Relaxed structures: Fm-3m Cu(111) on Fm-3m TbTe(100)

10 cells of Cu(111) on 3 of TbTe(100), with [1-21] along [011]; the film is strained by +3.3% and −0.6% in the plane and −0.7% along its normal. The learned potential PET-MAD placed the film on the substrate, for up to three pairs of terminations. DFT then relaxed up to 6 Å on each side of the interface, with the rest of the substrate held and the rest of the film rigid, and the same atoms of each slab alone.

The interface (Cu60Tb12Te12), relaxed in r2SCAN+rVV10:
84
Lattice="4.3454 0 0 0 13.0361 0 0 0 35.84" pbc="T T F"
Te 0.015 4.304 6.821
Te 0.015 8.649 6.821
Te 0.015 12.995 6.821
Tb 2.187 2.132 7.449
Tb 2.187 6.478 7.449
Tb 2.187 10.823 7.449
Tb 0.017 4.301 9.93
Tb 0.017 8.646 9.93
Tb 0.017 12.991 9.93
Te 2.191 2.13 10.387
Te 2.191 6.476 10.387
Te 2.191 10.821 10.387
Tb 2.165 2.131 13.335
Te 4.342 4.305 13.324
Tb 2.173 6.478 13.332
Te 4.336 8.651 13.325
Tb 2.153 10.824 13.336
Te 4.332 12.996 13.326
Te 2.14 2.14 16.333
Te 2.143 6.482 16.326
Te 2.138 10.825 16.336
Tb 4.292 4.317 16.746
Tb 4.314 8.649 16.741
Tb 4.326 13 16.738
Cu 3.241 1.529 19.093
Cu 1.027 2.861 19.117
Cu 3.263 6.767 19.055
Cu 0.992 10.665 19.053
Cu 1.064 0.239 19.239
Cu 1.05 5.441 19.159
Cu 1.065 8.066 19.218
Cu 3.196 9.363 19.206
Cu 3.204 11.983 19.168
Cu 3.198 4.149 19.251
Cu 2.547 0.252 21.189
Cu 0.358 1.562 21.182
Cu 2.521 2.818 21.19
Cu 0.372 4.146 21.202
Cu 2.533 5.488 21.189
Cu 0.36 6.749 21.179
Cu 2.545 8.038 21.187
Cu 0.365 9.386 21.19
Cu 2.509 10.677 21.187
Cu 0.361 11.949 21.186
Cu 4.048 0.239 23.195
Cu 1.868 1.539 23.215
Cu 4.043 2.849 23.207
Cu 1.879 4.153 23.206
Cu 4.045 5.454 23.204
Cu 1.868 6.762 23.215
Cu 4.048 8.064 23.196
Cu 1.874 9.359 23.207
Cu 4.04 10.669 23.208
Cu 1.871 11.98 23.21
Cu 1.194 0.24 25.237
Cu 3.367 1.544 25.237
Cu 1.194 2.848 25.237
Cu 3.367 4.151 25.237
Cu 1.194 5.455 25.237
Cu 3.367 6.758 25.237
Cu 1.194 8.062 25.237
Cu 3.367 9.366 25.237
Cu 1.194 10.669 25.237
Cu 3.367 11.973 25.237
Cu 2.671 0.236 27.252
Cu 0.499 1.54 27.252
Cu 2.671 2.844 27.252
Cu 0.499 4.147 27.252
Cu 2.671 5.451 27.252
Cu 0.499 6.755 27.252
Cu 2.671 8.058 27.252
Cu 0.499 9.362 27.252
Cu 2.671 10.665 27.252
Cu 0.499 11.969 27.252
Cu 4.152 0.237 29.256
Cu 1.979 1.54 29.256
Cu 4.152 2.844 29.256
Cu 1.979 4.148 29.256
Cu 4.152 5.451 29.256
Cu 1.979 6.755 29.256
Cu 4.152 8.059 29.256
Cu 1.979 9.362 29.256
Cu 4.152 10.666 29.256
Cu 1.979 11.969 29.256

The strained slab of Fm-3m Cu(111) alone (Cu60), relaxed in r2SCAN+rVV10:
60
Lattice="4.3454 0 0 0 13.0361 0 0 0 24" pbc="T T F"
Cu 1.01 0.24 6.935
Cu 3.183 1.544 6.935
Cu 1.01 2.847 6.935
Cu 3.183 4.151 6.935
Cu 1.01 5.454 6.935
Cu 3.183 6.758 6.935
Cu 1.01 8.062 6.935
Cu 3.183 9.365 6.935
Cu 1.01 10.669 6.935
Cu 3.183 11.973 6.935
Cu 2.514 0.24 8.948
Cu 0.341 1.544 8.948
Cu 2.514 2.847 8.948
Cu 0.341 4.151 8.948
Cu 2.513 5.454 8.948
Cu 0.341 6.758 8.948
Cu 2.514 8.061 8.948
Cu 0.341 9.365 8.948
Cu 2.514 10.669 8.948
Cu 0.341 11.972 8.948
Cu 4.032 0.24 10.975
Cu 1.859 1.543 10.975
Cu 4.032 2.847 10.975
Cu 1.859 4.151 10.975
Cu 4.032 5.454 10.975
Cu 1.859 6.758 10.975
Cu 4.032 8.061 10.975
Cu 1.859 9.365 10.975
Cu 4.032 10.669 10.975
Cu 1.859 11.972 10.975
Cu 1.176 0.24 13.01
Cu 3.349 1.543 13.01
Cu 1.176 2.847 13.01
Cu 3.349 4.151 13.01
Cu 1.176 5.454 13.01
Cu 3.349 6.758 13.01
Cu 1.176 8.061 13.01
Cu 3.349 9.365 13.01
Cu 1.176 10.669 13.01
Cu 3.349 11.972 13.01
Cu 2.653 0.236 15.025
Cu 0.48 1.54 15.025
Cu 2.653 2.843 15.025
Cu 0.48 4.147 15.025
Cu 2.653 5.45 15.025
Cu 0.48 6.754 15.025
Cu 2.653 8.058 15.025
Cu 0.48 9.361 15.025
Cu 2.653 10.665 15.025
Cu 0.48 11.968 15.025
Cu 4.133 0.236 17.029
Cu 1.96 1.54 17.029
Cu 4.133 2.843 17.029
Cu 1.96 4.147 17.029
Cu 4.133 5.451 17.029
Cu 1.96 6.754 17.029
Cu 4.133 8.058 17.029
Cu 1.96 9.361 17.029
Cu 4.133 10.665 17.029
Cu 1.96 11.969 17.029
